Relaxed structures from a DFT study of the etch step (*O)SiF3 + SF4(g) → *OSF3 + SiF4(g) (SF4 breaking the last Si-O back bond; once the site has reacted with 2 HF) on amorphous SiO2 with 4.1 OH per nm²

They can include metastable forms, forms that only their symmetry keeps from distorting, and reference structures, such as a clean host or a free molecule. Many lattices were held, and may come from another functional. Learned potentials proposed many of the starting structures, and made any amorphous part.

A slab (3 F, 13 H, 59 O, 1 S and 28 Si atoms), relaxed in r2SCAN+rVV10 with the first 34 atoms held:
104
Lattice="12.0481 0 0 -0.1842 12.0409 0 0 0 27.5" pbc="T T F"
H 6.495 8.504 6
H 1.397 2.37 6.221
H 5.891 4.253 6.189
H 11.44 11.547 6.235
O 0.269 11.591 6.618
O 0.771 2.226 6.933
O 8.161 3.645 7.092
H 10.633 4.226 7.212
Si 6.606 3.958 7.436
Si 6.571 8.685 7.449
Si 0.771 0.764 7.654
O 7.192 10.182 7.743
H 2.94 4.14 7.884
Si 9.444 3.98 8.027
O 5.941 2.668 8.148
O 7.549 7.546 8.092
O 5.076 8.57 8.086
O 2.237 0.405 8.21
O 6.488 5.182 8.481
O 9.145 0.083 8.704
O 11.695 0.874 8.784
O 9.067 5.368 8.81
O 3.884 10.753 8.875
O 9.703 2.679 8.951
Si 7.654 6.183 8.968
Si 7.948 10.878 9
Si 3.326 0.06 9.347
Si 10.2 1.178 9.301
Si 4.285 9.267 9.312
O 8.806 9.659 9.647
O 2.968 8.441 9.835
O 6.863 11.426 10.101
O 5.329 9.28 10.562
O 2.308 11.819 10.685
Si 2.944 4.272 9.347
O 2.972 5.869 9.49
Si 5.341 2.521 9.647
O 4.481 1.15 9.658
O 4.311 3.706 9.999
O 1.71 3.577 10.174
O 7.346 6.471 10.526
Si 2.87 7.022 10.588
O 6.569 2.674 10.687
O 10.273 1.053 10.904
Si 9.256 9.525 11.205
O 1.452 6.797 11.342
O 10.792 9.932 11.432
O 4.17 7.038 11.571
Si 1.289 3.255 11.72
Si 7.14 11.535 11.71
O 11.723 3.081 11.797
O 9.015 8.037 11.757
O 9.031 3.171 11.877
Si 4.994 8.409 11.924
Si 10.363 2.231 12.015
Si 7.521 2.543 11.99
Si 7.695 7.119 11.958
Si 2.055 0.277 12.15
O 7.793 0.963 12.13
O 8.351 10.539 12.077
O 2.042 1.904 12.243
O 0.354 11.808 12.327
O 6.44 8.002 12.513
O 1.713 4.529 12.654
Si 11.628 10.447 12.707
O 5.936 11.204 12.743
Si 1.227 6.078 12.78
O 4.023 9.24 12.906
O 8.032 6.013 13.069
O 0.567 9.24 13.106
O 6.76 3.058 13.319
O 11.739 6.116 13.321
O 2.783 11.598 13.273
O 10.365 1.523 13.467
O 2.029 7.059 13.815
H 7.253 3.623 13.957
Si 3.434 10.29 13.992
O 10.684 10.942 13.953
Si 1.276 8.424 14.328
H 6.548 1.466 14.368
Si 6.083 11.244 14.393
Si 10.784 0.414 14.537
Si 8.29 6.073 14.678
O 6.708 0.671 14.91
Si 11.33 6.504 14.86
O 2.36 9.47 14.915
O 7.127 10.124 14.94
O 4.626 10.802 14.942
O 9.746 6.741 14.959
H 8.047 10.391 15.034
O 8.182 4.523 15.16
O 0.088 0.76 15.337
O 0.076 7.882 15.289
H 7.052 7.863 15.258
O 7.157 6.92 15.445
H 8.926 3.983 15.483
O 9.499 0.189 15.625
H 0.15 1.651 15.697
O 11.8 5.244 15.771
F 9.888 2.533 15.986
S 8.855 1.128 16.67
H 11.732 5.309 16.726
F 7.916 11.909 17.379
F 9.921 1.118 17.83

A slab (3 F, 13 H, 59 O, 1 S and 28 Si atoms), relaxed in r2SCAN+rVV10 with the first 34 atoms held:
104
Lattice="12.0481 0 0 -0.1842 12.0409 0 0 0 27.5" pbc="T T F"
H 6.495 8.504 6
H 1.397 2.37 6.221
H 5.891 4.253 6.189
H 11.44 11.547 6.235
O 0.269 11.591 6.618
O 0.771 2.226 6.933
O 8.161 3.645 7.092
H 10.633 4.226 7.212
Si 6.606 3.958 7.436
Si 6.571 8.685 7.449
Si 0.771 0.764 7.654
O 7.192 10.182 7.743
H 2.94 4.14 7.884
Si 9.444 3.98 8.027
O 5.941 2.668 8.148
O 7.549 7.546 8.092
O 5.076 8.57 8.086
O 2.237 0.405 8.21
O 6.488 5.182 8.481
O 9.145 0.083 8.704
O 11.695 0.874 8.784
O 9.067 5.368 8.81
O 3.884 10.753 8.875
O 9.703 2.679 8.951
Si 7.654 6.183 8.968
Si 7.948 10.878 9
Si 3.326 0.06 9.347
Si 10.2 1.178 9.301
Si 4.285 9.267 9.312
O 8.806 9.659 9.647
O 2.968 8.441 9.835
O 6.863 11.426 10.101
O 5.329 9.28 10.562
O 2.308 11.819 10.685
Si 2.942 4.272 9.347
O 2.972 5.869 9.489
Si 5.34 2.522 9.646
O 4.481 1.149 9.658
O 4.309 3.705 9.999
O 1.707 3.579 10.175
O 7.347 6.47 10.526
Si 2.871 7.022 10.588
O 6.569 2.677 10.686
O 10.272 1.053 10.904
Si 9.256 9.526 11.206
O 1.454 6.796 11.342
O 10.793 9.933 11.433
O 4.17 7.037 11.571
Si 1.289 3.255 11.722
Si 7.139 11.534 11.709
O 11.723 3.078 11.802
O 9.014 8.038 11.757
O 9.031 3.17 11.878
Si 4.994 8.409 11.923
Si 10.362 2.228 12.018
Si 7.521 2.543 11.988
Si 7.694 7.119 11.959
Si 2.056 0.278 12.15
O 7.787 0.963 12.129
O 8.353 10.541 12.076
O 2.044 1.904 12.241
O 0.355 11.808 12.328
O 6.439 8.002 12.513
O 1.713 4.529 12.655
Si 11.628 10.448 12.709
O 5.936 11.199 12.742
Si 1.229 6.079 12.781
O 4.021 9.24 12.905
O 8.029 6.013 13.071
O 0.566 9.239 13.107
O 6.758 3.059 13.317
O 11.742 6.116 13.324
O 2.786 11.6 13.272
O 10.357 1.518 13.469
O 2.031 7.061 13.816
H 7.252 3.623 13.956
Si 3.434 10.291 13.991
O 10.686 10.941 13.956
Si 1.278 8.426 14.328
H 6.549 1.464 14.357
Si 6.084 11.242 14.391
Si 10.778 0.412 14.542
Si 8.292 6.074 14.68
O 6.707 0.672 14.903
Si 11.335 6.506 14.863
O 2.361 9.473 14.914
O 7.132 10.125 14.939
O 4.628 10.802 14.941
O 9.75 6.737 14.957
H 8.046 10.404 15.06
O 8.182 4.524 15.162
O 0.078 0.763 15.344
O 0.079 7.885 15.292
H 7.061 7.867 15.264
H 8.927 3.99 15.494
O 7.164 6.924 15.451
O 9.489 0.18 15.626
H 0.129 1.653 15.71
O 11.803 5.251 15.782
F 9.882 2.518 15.997
S 8.825 1.123 16.656
H 11.803 5.355 16.736
F 7.862 11.906 17.345
F 9.86 1.103 17.843

A slab (3 F, 13 H, 59 O, 1 S and 28 Si atoms), relaxed in r2SCAN+rVV10 with the first 34 atoms held:
104
Lattice="12.0481 0 0 -0.1842 12.0409 0 0 0 27.5" pbc="T T F"
H 6.495 8.504 6
H 1.397 2.37 6.221
H 5.891 4.253 6.189
H 11.44 11.547 6.236
O 0.269 11.59 6.618
O 0.771 2.226 6.933
O 8.161 3.645 7.092
H 10.634 4.226 7.212
Si 6.606 3.958 7.436
Si 6.571 8.685 7.449
Si 0.771 0.764 7.654
O 7.192 10.182 7.744
H 2.94 4.14 7.884
Si 9.444 3.98 8.027
O 5.941 2.668 8.148
O 7.549 7.546 8.092
O 5.076 8.57 8.086
O 2.237 0.405 8.21
O 6.488 5.182 8.481
O 9.145 0.083 8.704
O 11.695 0.874 8.784
O 9.067 5.368 8.81
O 3.884 10.753 8.875
O 9.703 2.679 8.951
Si 7.654 6.183 8.968
Si 7.948 10.878 9
Si 3.326 0.06 9.346
Si 10.2 1.178 9.301
Si 4.285 9.267 9.312
O 8.806 9.659 9.647
O 2.968 8.441 9.835
O 6.863 11.426 10.101
O 5.329 9.28 10.562
O 2.308 11.819 10.685
Si 2.942 4.271 9.347
O 2.97 5.869 9.49
Si 5.34 2.522 9.647
O 4.481 1.15 9.659
O 4.308 3.706 10
O 1.708 3.577 10.174
O 7.346 6.47 10.526
Si 2.87 7.022 10.588
O 6.568 2.677 10.687
O 10.273 1.053 10.904
Si 9.257 9.525 11.205
O 1.452 6.798 11.342
O 10.793 9.931 11.433
O 4.17 7.037 11.572
Si 1.288 3.254 11.72
Si 7.14 11.535 11.709
O 11.722 3.081 11.799
O 9.015 8.037 11.756
O 9.031 3.172 11.877
Si 4.993 8.408 11.923
Si 10.362 2.23 12.016
Si 7.521 2.544 11.989
Si 7.694 7.119 11.958
Si 2.055 0.277 12.15
O 7.789 0.964 12.129
O 8.354 10.541 12.075
O 2.041 1.903 12.243
O 0.355 11.807 12.327
O 6.439 8.002 12.513
O 1.713 4.529 12.654
Si 11.628 10.447 12.708
O 5.939 11.2 12.745
Si 1.226 6.078 12.78
O 4.022 9.24 12.905
O 8.03 6.014 13.07
O 0.566 9.239 13.109
O 6.759 3.059 13.319
O 11.739 6.117 13.322
O 2.784 11.598 13.273
O 10.36 1.522 13.468
O 2.03 7.058 13.817
H 7.248 3.628 13.955
Si 3.434 10.289 13.992
O 10.686 10.943 13.955
Si 1.277 8.423 14.329
H 6.55 1.465 14.367
Si 6.085 11.243 14.394
Si 10.782 0.414 14.538
Si 8.288 6.082 14.679
O 6.708 0.671 14.912
Si 11.331 6.505 14.861
O 2.361 9.47 14.916
O 7.134 10.128 14.945
O 4.628 10.801 14.941
O 9.747 6.744 14.957
H 8.044 10.413 15.082
O 8.174 4.534 15.17
O 0.083 0.766 15.339
O 0.079 7.881 15.293
H 7.061 7.88 15.255
O 7.157 6.937 15.442
H 8.923 4 15.488
O 9.495 0.186 15.627
H 0.139 1.658 15.697
O 11.793 5.243 15.773
F 9.891 2.524 15.99
S 8.857 1.13 16.673
H 11.779 5.331 16.729
F 7.911 11.911 17.382
F 9.921 1.112 17.834

A slab (3 F, 13 H, 59 O, 1 S and 28 Si atoms), relaxed in r2SCAN+rVV10 with the first 34 atoms held:
104
Lattice="12.0481 0 0 -0.1842 12.0409 0 0 0 27.5" pbc="T T F"
H 6.495 8.504 6
H 1.397 2.37 6.221
H 5.891 4.253 6.189
H 11.44 11.547 6.235
O 0.269 11.591 6.618
O 0.771 2.226 6.933
O 8.161 3.645 7.092
H 10.633 4.226 7.212
Si 6.606 3.958 7.436
Si 6.571 8.685 7.449
Si 0.771 0.764 7.654
O 7.192 10.182 7.743
H 2.94 4.14 7.884
Si 9.444 3.98 8.027
O 5.941 2.668 8.148
O 7.549 7.546 8.092
O 5.076 8.57 8.086
O 2.237 0.405 8.21
O 6.488 5.182 8.481
O 9.145 0.083 8.704
O 11.695 0.874 8.784
O 9.067 5.368 8.81
O 3.884 10.753 8.875
O 9.703 2.679 8.951
Si 7.654 6.183 8.968
Si 7.948 10.878 9
Si 3.326 0.06 9.347
Si 10.2 1.178 9.301
Si 4.285 9.267 9.312
O 8.806 9.659 9.647
O 2.968 8.441 9.835
O 6.863 11.426 10.101
O 5.329 9.28 10.562
O 2.308 11.819 10.685
Si 2.937 4.262 9.352
O 2.977 5.861 9.492
Si 5.346 2.518 9.648
O 4.487 1.145 9.658
O 4.305 3.695 10.005
O 1.696 3.574 10.18
O 7.359 6.462 10.54
Si 2.872 7.019 10.585
O 6.59 2.68 10.673
O 10.262 1.047 10.909
Si 9.264 9.527 11.197
O 1.458 6.781 11.342
O 10.822 9.872 11.36
O 4.171 7.04 11.571
Si 1.282 3.239 11.729
Si 7.143 11.54 11.708
O 11.721 3.04 11.849
O 9.007 8.047 11.771
O 9.045 3.151 11.935
Si 4.979 8.421 11.922
Si 7.522 2.549 11.994
Si 7.682 7.143 11.966
Si 2.042 0.272 12.143
O 7.774 0.971 12.146
Si 10.362 2.179 12.069
O 8.373 10.559 12.059
O 2.044 1.894 12.244
O 0.344 11.781 12.254
O 6.428 8.03 12.512
Si 11.676 10.386 12.621
O 1.721 4.512 12.657
O 5.913 11.217 12.713
Si 1.241 6.061 12.781
O 4.007 9.246 12.903
O 0.651 9.204 13.015
O 7.991 6.085 13.143
O 6.72 3.094 13.289
O 11.76 6.099 13.336
O 2.757 11.597 13.272
O 10.359 1.452 13.523
O 2.052 7.035 13.819
H 7.13 3.724 13.911
O 10.725 10.826 13.866
Si 3.415 10.297 13.989
Si 1.298 8.415 14.29
H 6.55 1.515 14.37
Si 6.043 11.309 14.364
Si 10.858 0.276 14.516
Si 8.253 6.274 14.732
H 7.061 9.321 14.787
O 6.632 0.716 14.915
Si 11.398 6.476 14.895
O 2.353 9.467 14.912
O 7.189 10.282 14.874
O 4.601 10.827 14.931
O 9.809 6.557 15.039
O 0.3 0.597 15.073
O 0.076 7.906 15.239
O 7.806 4.797 15.288
O 7.423 7.499 15.386
H 0.451 1.315 15.691
O 9.801 0.125 15.775
O -0.048 5.368 15.918
H 7.891 8.005 16.1
H 7.512 4.71 16.198
H 11.406 4.67 16.199
S 9.217 10.65 16.35
F 8.67 9.034 17.124
F 8.114 11.291 17.227
F 10.352 10.671 17.439
